Relaxed structures from a DFT study of these cases:
- an O vacancy with 2 N in place of 2 O beside it near the interface of amorphous Al2O3 on amorphous InGaZnO4
- an O vacancy near the interface of amorphous Al2O3 on amorphous InGaZnO4

They can include metastable forms and reference structures, such as a clean host or a free molecule. Learned potentials proposed many of the starting structures, and made any amorphous part.

A periodic cell (Al52Ga20In20N2O155Zn20), relaxed in HSE06:
269
Lattice="11 0 0 0 11 0 0 0 25.6374" pbc="T T T"
O 7.614 9.43 0.243
Ga 8.322 3.761 0.332
O 0.281 9.889 0.298
In 2.62 3.927 0.5
O 5.717 7.155 0.612
Zn 6.924 0.175 0.684
Zn 3.597 0.499 0.717
Ga 5.718 5.275 1.107
O 9.038 5.327 1.063
In 0.004 6.112 1.119
In 3.611 7.495 1.084
O 1.425 7.684 1.109
In 9.439 9.052 1.104
O 5.894 3.166 1.19
O 3.868 5.374 1.298
O 3.089 2.187 1.623
O 9.093 2.682 1.613
Zn 0.001 2.885 1.6
O 3.38 9.727 1.568
O 0.402 0.97 1.744
Zn 1.513 9.603 1.859
O 5.709 0.266 2.232
O 0.959 4.458 2.155
O 9.72 7.49 2.531
Ga 5.855 2.046 2.588
O 8.864 10.515 2.571
O 6.444 5.543 2.866
Zn 8.501 5.762 2.931
Ga 10.435 0.278 3.138
O 4.399 7.682 3.082
Ga 2.906 1.996 3.426
In 4.379 9.862 3.438
Zn 8.88 2.801 3.544
O 0.467 9.695 3.504
O 1.181 6.708 3.678
O 7.215 1.932 3.813
O 4.658 2.636 3.89
Ga 1.419 4.859 3.936
Zn 5.077 4.651 4.014
Ga 10.83 7.925 3.953
O 2.962 0.302 4.06
O 1.696 2.985 4.335
O 9.308 4.513 4.257
Zn 2.994 7.095 4.302
In 6.11 7.338 4.324
In 7.56 10.886 4.326
O 6.159 9.397 4.365
O 10.14 1.442 4.519
O 3.275 5.15 4.547
Zn 1.704 10.136 5.015
O 7.964 6.913 5.081
O 3.089 8.817 5.139
Ga 5.712 2.356 5.547
O 6.227 4.145 5.546
Zn 0.123 2.905 5.618
O 10.71 8.061 5.733
O 8.892 10.116 5.726
O 0.871 4.876 5.826
O 6.613 0.862 6.021
In 8.299 4.997 5.977
O 5.098 6.814 6.116
In 2.794 3.995 6.322
O 4.114 2.281 6.559
Zn 0.345 6.496 6.715
In 8.776 8.227 6.694
O 0.963 10.698 6.723
In 9.914 0.517 6.828
In 3.959 8.287 6.972
Zn 2.739 0.891 7.12
O 1.483 2.53 7.15
O 9.719 2.62 7.06
Zn 5.651 5.375 7.388
O 9.473 6.241 7.383
O 4.198 10.371 7.355
O 1.836 7.63 7.595
O 7.454 4.462 7.809
O 7.068 8.806 7.839
In 6.408 10.827 7.776
Ga 0.899 9.233 7.878
O 3.974 4.483 7.961
O 8.433 0.43 8.36
In 8.056 2.589 8.534
Ga 4.365 2.722 8.534
O 10.187 8.891 8.46
O 6.037 1.935 8.627
In 0.246 3.057 8.755
Zn 8.586 5.531 9.03
O 3.306 1.183 9.097
O 4.235 8.315 9.084
O 10.96 1.017 9.212
Ga 3.882 10.2 9.246
O 5.918 6.109 9.265
O 1.975 9.742 9.351
Zn 2.248 7.533 9.572
O 9.492 3.831 9.659
In 6.331 8.136 9.672
O 5.668 10.452 9.86
Zn 1.62 0.54 10.04
O 1.588 3.939 10.051
Ga 9.996 7.939 10.069
O 8.335 7.079 10.218
In 9.385 0.213 10.313
O 4.467 3.463 10.373
Ga 4.711 5.318 10.363
O 0.47 6.92 10.398
Zn 6.028 1.371 10.556
O 7.941 1.752 10.6
O 3.213 6.408 10.778
Ga 2.821 3.067 11.185
O 9.751 9.389 11.214
O 2.118 1.451 11.638
In 9.182 2.995 11.704
In 1.111 5.327 11.661
O 3.385 9.428 11.812
Ga 4.213 7.566 11.948
O 5.875 8.53 11.932
O 5.44 5.964 12.026
Zn 7.586 6.386 12.036
O 10.097 0.999 12.188
O 5.216 1.306 12.279
O 0.025 3.523 12.42
O 8.205 4.644 12.438
Zn 4.991 10.405 12.366
O 2.756 4.241 12.585
Ga 0.783 1.339 12.883
Ga 9.78 9.056 13.034
O 8.273 7.926 13.172
Ga 2.233 9.159 13.261
Zn 4.345 4.903 13.362
O 3.186 7.421 13.436
O 0.486 8.334 13.408
O 0.275 5.659 13.573
Ga 5.996 2.067 13.717
O 7.865 2.237 13.723
Ga 6.647 8.543 13.749
O 1.437 10.809 13.777
O 5.911 3.897 14.033
Al 7.776 4.146 14.073
O 6.275 10.311 14.073
Al 10.949 4.007 14.194
O 0.399 2.176 14.487
O 9.498 10.142 14.508
Al 0.529 7.001 14.612
In 9.358 1.262 14.914
O 7.483 5.71 14.904
O 9.323 3.813 15.03
O 5.6 7.74 15.081
O 2.974 9.281 15.092
O 4.09 5.714 15.25
Al 3.594 7.545 15.229
O 5.35 1.507 15.392
Al 1.768 10.497 15.515
O 1.926 6.771 15.629
O 10.098 7.33 15.568
Al 5.822 5.598 15.654
Al 6.224 10.997 15.701
O 3.058 3.359 15.813
O 0.786 4.281 15.809
Al 9.738 9.055 15.912
Al 2.454 5.051 15.995
Al 1.314 2.549 16.125
Al 8.516 6.566 16.153
O 7.833 0.518 16.275
O 2.087 0.987 16.314
O 8.097 8.413 16.304
Al 4.6 2.792 16.434
O 0.359 9.727 16.383
O 10.352 2.029 16.756
O 5.705 4.142 16.764
O 5.515 9.804 16.808
Al 9.493 3.692 16.921
Al 6.414 8.187 16.852
O 6.538 6.445 17.059
O 3.892 7.703 17.234
N 8.867 5.354 17.462
O 7.893 3.036 17.661
O 2.374 5.269 17.804
Al 4.116 9.345 17.755
O 2.683 10.218 17.788
Al 7.879 1.325 17.858
O 4.254 1.917 17.922
Al 7.044 4.752 17.877
Al 2.574 1.076 18.143
O 1.544 2.628 18.055
Al 0.942 9.634 18.086
Al 2.739 6.89 18.31
O 6.451 0.585 18.6
Al 10.842 1.875 18.648
O 10.445 3.684 18.585
O 1.39 7.975 18.614
O 6.678 8.464 18.662
O 10.238 9.167 18.708
Al 1.202 4.305 18.776
O 0.817 0.266 18.855
O 9.248 0.905 18.892
Al 9.531 5.215 19.227
Al 5.069 1.504 19.463
O 0.285 5.804 19.497
Al 10.757 7.586 19.467
Al 6.361 10.052 19.527
N 6.684 5.401 19.592
O 9.044 6.989 19.64
O 4.531 9.349 19.594
Al 7.319 7.111 19.676
Al 9.44 10.368 19.708
O 3.314 0.949 19.918
O 3.695 6.643 19.876
O 2.106 4.13 20.348
O 7.894 10.006 20.433
O 0.459 1.979 20.457
O 6.032 2.642 20.512
Al 4.729 7.872 20.649
Al 0.912 0.253 20.739
O 5.539 0.2 20.815
Al 6.116 4.39 20.931
O 9.577 4.646 20.919
O 2.035 9.804 20.883
Al 3.715 10.528 20.936
Al 3.042 5.446 21.048
O 0.064 7.682 21.189
O 6.456 8.037 21.221
O 10.346 10.499 21.159
Al 1.376 2.986 21.496
Al 0.025 5.808 21.618
O 4.433 4.522 21.699
Al 1.64 8.246 21.846
Al 6.626 1.491 21.85
O 1.87 6.343 21.992
O 3.68 8.304 21.996
Al 7.565 9.384 22.048
O 8.251 2.227 22.303
Al 8.847 4.192 22.419
O 7.135 4.759 22.414
O 0.98 0.523 22.551
O 2.708 2.445 22.582
O 0.477 4.035 22.553
O 3.845 10.925 22.755
Al 10.582 10.265 22.911
O 6.888 10.861 22.87
Al 4.187 3.295 22.971
O 9.806 5.918 23.016
O 9.045 9.012 22.953
O 5.616 2.263 23.134
Al 2.452 0.829 23.347
O 0.807 8.957 23.343
O 5.006 6.371 23.59
Al 4.156 7.846 23.635
Al 9.312 7.416 23.743
Al 5.32 10.771 23.728
Al 6.567 5.728 23.775
Al 8.79 1.754 23.92
O 10.004 0.492 24.235
O 9.354 3.541 24.182
O 7.597 7.134 24.175
O 5.4 9.049 24.184
Al 0.159 3.932 24.262
O 4.139 3.437 24.718
O 2.841 8.009 24.744
O 2.164 0.485 25.003
Al 1.063 8.405 25.041
Al 5.752 2.555 25.054
O 5.218 0.736 25.208
O 7.531 1.903 25.169
O 6.739 4.609 25.165
O 1.064 5.102 25.185
O 10.297 7.648 25.205
Al 6.598 8.195 25.195
O 0.583 2.548 25.288
Al 0.462 0.719 25.538
